Relaxed surfaces of Zr3TiN4 (R-3m)

Miller indices refer to the conventional cell with roughly a = 3.2 Å, c = 30.9 Å. A slab's termination, or an adsorbate's site, needn't be the most stable one. Unless it was free, the lattice is the bulk crystal's, which may come from another functional.

A (01-18) slab (20 N, 5 Ti and 15 Zr atoms), relaxed in PBEsol:
40
Lattice="3.1644 0 0 0 12.6375 0 0 0 24.0873" pbc="T T F"
N 0 12.568 7.429
N 0 3.185 7.485
N 0 9.315 7.529
Zr 1.582 1.564 7.617
N 0 6.374 7.644
Zr 1.582 10.935 7.616
Zr 1.582 4.797 7.714
Ti 1.582 7.823 7.818
N 1.582 1.579 9.779
Zr 0 3.187 9.827
N 1.582 7.75 9.811
Zr 0 9.372 9.807
N 1.582 10.984 9.773
Zr 0 12.602 9.765
N 1.582 4.801 9.872
Ti 0 6.27 9.856
Ti 1.582 4.694 12.044
N 0 6.163 12.006
Zr 1.582 7.779 12.037
Zr 1.582 11.013 12.044
N 0 12.631 12.023
Zr 1.582 1.609 12.05
N 0 3.225 12.081
N 0 9.395 12.064
Ti 0 3.118 14.231
N 1.582 4.587 14.215
Zr 0 0.016 14.28
N 1.582 1.638 14.276
Zr 0 6.201 14.261
N 1.582 7.81 14.308
Zr 0 9.424 14.323
N 1.582 11.042 14.315
Ti 1.582 1.566 16.269
N 0 3.014 16.443
Zr 1.582 4.591 16.373
Zr 1.582 7.824 16.47
Zr 1.582 11.091 16.471
N 0 0.073 16.559
N 0 6.204 16.602
N 0 9.458 16.658

A (0 1 -1 11) slab (48 N, 12 Ti and 36 Zr atoms), relaxed in PBEsol:
96
Lattice="6.3287 0 0 1.5822 14.3969 0 0 0 26.7754" pbc="T T F"
Ti 6.328 11.473 7.645
N 1.448 12.692 7.688
N 4.88 12.69 7.684
Zr 3.162 14.14 8.013
N 3.143 1.424 8.102
N 6.35 1.426 8.09
Zr 6.33 14.321 8.062
Zr 1.582 2.952 8.546
Zr 4.746 2.987 8.559
N 3.161 4.577 8.665
N 6.331 4.577 8.669
Zr 1.576 6.113 9.131
Zr 4.752 6.12 9.135
N 3.162 7.669 9.294
N 6.33 7.662 9.293
N 6.328 10.575 9.459
Ti 1.633 9.037 9.684
Ti 4.694 9.041 9.684
N 3.165 10.538 9.691
Zr 1.62 12.138 9.881
Zr 4.706 12.139 9.873
N 3.164 13.8 10.112
N 6.327 13.824 10.136
Zr 3.16 1.037 10.429
Zr 6.334 1.039 10.414
N 1.583 2.628 10.684
N 4.746 2.622 10.692
Zr 3.165 4.202 10.981
Zr 6.327 4.202 10.989
N 1.581 5.783 11.265
N 4.747 5.785 11.268
Ti 3.167 7.226 11.482
Ti 6.328 7.23 11.476
N 1.58 8.706 11.643
N 4.749 8.708 11.643
Zr 6.327 10.336 11.83
Zr 3.163 10.308 11.935
N 1.583 11.895 12.162
N 4.746 11.897 12.171
Zr 3.161 13.483 12.339
Zr 6.333 13.499 12.36
N 3.163 0.68 12.635
N 6.33 0.673 12.681
Zr 1.577 2.275 12.919
Zr 4.752 2.283 12.925
N 3.164 3.877 13.2
N 6.33 3.876 13.205
Ti 1.585 5.334 13.393
Ti 4.744 5.341 13.383
N 3.165 6.798 13.575
N 6.328 6.799 13.57
Zr 1.576 8.392 13.85
Zr 4.752 8.4 13.856
N 3.165 9.995 14.141
N 6.328 10.002 14.094
Zr 1.578 11.573 14.416
Zr 4.749 11.59 14.436
N 3.165 13.175 14.604
N 6.328 13.177 14.614
Zr 3.166 0.367 14.84
Zr 6.33 0.34 14.946
N 1.58 1.967 15.133
N 4.749 1.969 15.133
Ti 3.162 3.449 15.294
Ti 6.33 3.445 15.3
N 1.581 4.89 15.507
N 4.748 4.892 15.51
Zr 3.164 6.473 15.795
Zr 6.331 6.473 15.787
N 4.746 8.047 16.091
N 1.583 8.053 16.083
Zr 3.169 9.639 16.347
Zr 6.324 9.636 16.362
N 1.584 11.248 16.639
N 4.747 11.272 16.663
Zr 3.205 12.934 16.903
Zr 6.291 12.934 16.895
N 3.164 0.137 17.084
Ti 1.635 1.634 17.091
Ti 4.696 1.639 17.091
N 6.33 0.1 17.316
N 3.167 3.006 17.482
N 6.327 3.013 17.482
Zr 1.577 4.555 17.641
Zr 4.752 4.562 17.644
N 3.167 6.099 18.111
N 6.327 6.099 18.106
Zr 1.583 7.688 18.216
Zr 4.747 7.724 18.229
N 6.307 9.249 18.686
N 3.185 9.251 18.673
Zr 1.581 10.751 18.713
Zr 4.749 10.932 18.762
N 3.031 12.382 19.091
N 6.463 12.38 19.088
Ti 1.583 13.599 19.13

A (01-15) slab (40 N, 10 Ti and 30 Zr atoms), relaxed in PBEsol:
80
Lattice="6.3287 0 0 1.5822 11.2767 0 0 0 27.5279" pbc="T T F"
Zr 1.583 10.894 7.498
N 3.051 9.531 7.759
N 6.444 9.532 7.762
Zr 1.582 7.923 8.24
Zr 4.745 8.104 8.192
N 3.199 6.468 8.446
N 6.296 6.468 8.44
Ti 1.577 5.064 9.038
Ti 4.754 5.116 9.015
N 3.163 3.65 9.113
N 6.33 3.67 9.149
Zr 1.594 2.14 9.43
Zr 4.735 2.151 9.428
N 6.327 0.488 9.504
N 3.166 0.547 9.672
Zr 3.202 10.228 9.927
Zr 6.291 10.23 9.927
N 4.747 8.591 10.243
N 1.582 8.578 10.261
Zr 3.168 7.009 10.681
Zr 6.324 7.004 10.671
N 1.579 5.409 10.972
N 4.749 5.412 10.963
Ti 3.166 3.973 11.315
Ti 6.327 3.965 11.355
N 1.581 2.529 11.576
N 4.749 2.531 11.574
Zr 6.327 0.919 11.804
Zr 3.166 0.973 11.918
N 3.168 10.651 12.184
N 6.326 10.651 12.182
Zr 4.748 9.075 12.447
Zr 1.581 9.051 12.468
N 3.167 7.491 12.884
N 6.327 7.49 12.888
Zr 1.59 5.872 13.13
Zr 4.74 5.879 13.123
N 6.329 4.295 13.429
N 3.165 4.303 13.48
Ti 1.582 2.863 13.764
Ti 4.747 2.863 13.764
N 6.328 1.424 14.048
N 3.164 1.431 14.099
Zr 3.157 11.132 14.398
Zr 6.336 11.125 14.405
N 1.579 9.513 14.644
N 4.748 9.514 14.64
Zr 6.328 7.929 15.081
Zr 3.166 7.952 15.059
N 1.579 6.353 15.344
N 4.75 6.353 15.346
Zr 6.327 4.754 15.61
Zr 3.166 4.808 15.724
N 1.584 3.198 15.952
N 4.744 3.195 15.954
Ti 3.166 1.762 16.173
Ti 6.327 1.754 16.213
N 1.585 0.318 16.556
N 4.744 0.315 16.565
Zr 1.578 9.995 16.847
Zr 4.751 10 16.857
N 3.164 8.426 17.267
N 6.328 8.412 17.284
Zr 1.544 6.776 17.6
Zr 4.784 6.774 17.601
N 6.327 5.18 17.856
N 3.167 5.239 18.024
Zr 1.57 3.587 18.098
Zr 4.758 3.576 18.1
N 3.163 2.057 18.379
N 6.33 2.077 18.415
Ti 4.739 0.611 18.513
Ti 1.588 0.663 18.49
N 1.547 10.535 19.082
N 4.78 10.536 19.088
Zr 6.33 8.9 19.336
Zr 3.164 9.08 19.287
N 1.696 7.473 19.769
N 4.632 7.472 19.766
Zr 3.164 6.109 20.03
